Relaxed surfaces of LaNiGeH (P4/nmm)

Miller indices refer to the conventional cell with roughly a = 4.2 Å, c = 7.7 Å. A slab's termination, or an adsorbate's site, needn't be the most stable one. Unless it was free, the lattice is the bulk crystal's, which may come from another functional.

A (101) slab (6 Ge, 6 H, 6 La and 6 Ni atoms), relaxed in r2SCAN:
24
Lattice="4.1029 0 0 0 8.8443 0 0 0 25.8207" pbc="T T F"
Ge 1.026 5.747 7.929
H 1.026 2.041 8.374
Ni 3.077 6.355 8.714
La 3.077 3.416 8.966
La 1.026 8.666 9.48
H 3.077 1.093 9.944
Ni 1.026 5.611 10.298
Ge 3.077 6.682 10.975
Ge 1.026 3.531 11.421
H 1.026 0.133 11.876
Ni 3.077 4.565 12.034
La 3.077 1.321 12.493
La 1.026 6.851 13.328
Ni 1.026 3.607 13.787
H 3.077 8.039 13.945
Ge 3.077 4.641 14.399
Ge 1.026 1.49 14.845
Ni 3.077 2.561 15.522
H 1.026 7.079 15.877
La 3.077 8.351 16.34
La 1.026 4.756 16.855
Ni 1.026 1.817 17.106
H 3.077 6.131 17.447
Ge 3.077 2.425 17.892

A (102) slab (8 Ge, 8 H, 8 La and 8 Ni atoms), relaxed in r2SCAN:
32
Lattice="4.1029 0 0 0 11.3456 0 0 0 25.5568" pbc="T T F"
H 1.026 0.499 7.813
Ni 1.026 6.233 8.262
Ge 3.077 7.251 8.48
La 1.026 9.524 8.479
Ge 1.026 3.958 8.701
La 3.077 1.588 8.88
Ni 3.077 4.972 9.082
H 3.077 10.472 9.19
H 1.026 8.897 10.714
Ni 1.026 3.003 10.904
La 1.026 6.445 11.045
Ge 1.026 0.732 11.16
Ge 3.077 4 11.343
La 3.077 9.797 11.724
Ni 3.077 1.664 12.05
H 3.077 7.363 12.092
Ni 1.026 0.255 13.507
H 1.026 5.902 13.464
La 1.026 3.468 13.833
Ge 1.026 9.265 14.214
Ge 3.077 1.187 14.396
La 3.077 6.819 14.512
Ni 3.077 10.262 14.653
H 3.077 4.368 14.843
H 1.026 2.793 16.367
Ni 1.026 8.293 16.474
La 1.026 0.331 16.677
Ge 3.077 9.307 16.856
La 3.077 3.741 17.078
Ge 1.026 6.014 17.077
Ni 3.077 7.032 17.295
H 3.077 1.421 17.744

A (001) slab (8 Ge, 8 H, 8 La and 8 Ni atoms), relaxed in r2SCAN:
32
Lattice="5.8023 0 0 0 5.8023 0 0 0 31.3101" pbc="T T F"
H 2.901 1.451 8.053
H 2.901 4.352 8.053
La 1.61 0 9.239
La 4.193 2.901 9.239
Ge 4.412 0 10.578
Ge 1.391 2.901 10.578
Ni 2.901 1.451 11.7
Ni 2.901 4.352 11.7
Ni 0 1.451 11.787
Ni 0 4.352 11.787
Ge 1.474 0 12.924
Ge 4.328 2.901 12.924
La 4.344 0 14.275
La 1.459 2.901 14.275
H 0 1.451 15.659
H 2.901 1.451 15.651
H 0 4.352 15.659
H 2.901 4.352 15.651
La 1.442 0 17.035
La 4.36 2.901 17.035
Ge 4.375 0 18.386
Ge 1.427 2.901 18.386
Ni 2.901 1.451 19.523
Ni 2.901 4.352 19.523
Ni 0 1.451 19.61
Ni 0 4.352 19.61
Ge 1.51 0 20.732
Ge 4.292 2.901 20.732
La 4.511 0 22.071
La 1.292 2.901 22.071
H 0 1.451 23.257
H 0 4.352 23.257

A (103) slab (10 Ge, 10 H, 10 La and 10 Ni atoms), relaxed in r2SCAN:
40
Lattice="4.1029 0 0 0 14.5907 0 0 0 25.5544" pbc="T T F"
Ge 1.026 6.056 7.83
H 3.077 1.476 7.938
La 3.077 3.761 8.07
Ni 1.026 8.282 8.307
Ge 3.077 9.263 8.652
Ni 3.077 6.799 8.88
H 1.026 13.908 8.88
La 1.026 11.511 8.982
La 3.077 0.297 9.914
H 3.077 12.374 9.908
Ni 1.026 5.193 9.966
Ge 1.026 2.816 10.222
Ge 3.077 5.624 11
La 1.026 8.173 11.059
H 1.026 10.659 11.125
Ni 3.077 3.221 11.273
H 3.077 8.919 12.236
Ge 1.026 13.846 12.192
Ni 1.026 1.602 12.294
La 3.077 11.4 12.296
La 1.026 4.683 13.258
H 1.026 7.164 13.319
Ni 3.077 14.481 13.26
Ge 3.077 2.237 13.362
Ni 1.026 12.862 14.281
H 3.077 5.424 14.43
La 3.077 7.911 14.495
Ge 1.026 10.46 14.555
Ge 3.077 13.267 15.332
La 1.026 1.195 15.64
H 1.026 3.709 15.646
Ni 3.077 10.89 15.588
La 3.077 4.572 16.572
H 3.077 2.176 16.674
Ni 1.026 9.285 16.675
Ge 1.026 6.821 16.903
Ni 3.077 7.801 17.247
La 1.026 12.322 17.484
H 1.026 0.016 17.616
Ge 3.077 10.028 17.724

A (201) slab (12 Ge, 12 H, 12 La and 12 Ni atoms), relaxed in r2SCAN:
48
Lattice="4.1029 0 0 0 16.1983 0 0 0 28.1445" pbc="T T F"
Ge 1.026 6.446 7.785
Ni 3.077 7.209 8.43
La 1.026 9.576 8.8
H 1.026 2.96 9.119
H 3.077 10.794 9.056
La 3.077 4.435 9.387
Ge 1.026 14.023 9.842
Ni 1.026 6.846 10.125
Ni 3.077 14.813 10.482
Ge 3.077 7.982 10.595
La 1.026 1.042 10.685
H 3.077 2.4 10.863
H 1.026 10.585 10.979
La 3.077 11.956 11.287
Ge 1.026 5.119 11.756
Ni 3.077 6.231 12.16
Ni 1.026 14.47 12.178
Ge 3.077 15.688 12.592
La 1.026 8.766 12.797
H 1.026 1.92 12.945
H 3.077 10.143 13.006
La 3.077 3.208 13.292
Ge 1.026 12.705 13.736
Ni 1.026 5.744 14.047
Ni 3.077 13.877 14.098
Ge 3.077 6.917 14.409
La 1.026 0.215 14.853
H 1.026 9.479 15.139
H 3.077 1.503 15.199
La 3.077 10.855 15.348
Ge 1.026 3.933 15.552
Ni 3.077 5.151 15.966
Ni 1.026 13.39 15.984
Ge 3.077 14.502 16.389
La 1.026 7.665 16.858
H 3.077 9.036 17.166
H 1.026 1.022 17.281
La 3.077 2.381 17.46
Ge 1.026 11.639 17.549
Ni 1.026 4.808 17.663
Ni 3.077 12.775 18.02
Ge 3.077 5.598 18.302
La 1.026 15.186 18.758
H 3.077 0.463 19.025
H 1.026 8.827 19.088
La 3.077 10.045 19.344
Ni 1.026 12.412 19.714
Ge 3.077 13.175 20.36

A (112) slab (10 Ge, 10 H, 10 La and 10 Ni atoms), relaxed in r2SCAN:
40
Lattice="5.8023 0 0 0 9.7496 0 0 0 25.8938" pbc="T T F"
Ge 0 8.123 7.889
La 2.901 3.606 8.161
H 1.684 1.552 8.349
H 4.118 1.552 8.349
Ni 1.259 6.326 8.583
Ni 4.544 6.326 8.583
La 2.901 9.192 8.563
Ge 0 4.417 8.849
La 0 1.594 10.076
Ge 2.901 6.364 10.191
H 1.527 9.453 10.527
H 4.276 9.453 10.527
Ni 1.447 4.54 10.728
Ni 4.355 4.54 10.728
La 0 7.515 11.033
Ge 2.901 2.752 11.161
Ge 0 4.75 12.599
La 2.901 9.686 12.573
Ni 1.353 2.843 12.947
Ni 4.45 2.843 12.947
H 1.514 7.718 12.947
H 4.288 7.718 12.947
Ge 0 0.937 13.295
La 2.901 5.751 13.321
Ge 2.901 2.935 14.733
La 0 7.921 14.861
Ni 1.447 1.146 15.166
Ni 4.355 1.146 15.166
H 1.527 5.983 15.367
H 4.276 5.983 15.367
Ge 2.901 9.072 15.702
La 0 4.093 15.818
Ge 0 1.27 17.045
La 2.901 6.245 17.331
Ni 1.259 9.11 17.311
Ni 4.544 9.11 17.311
H 1.684 4.135 17.544
H 4.118 4.135 17.544
La 2.901 2.081 17.732
Ge 0 7.313 18.005
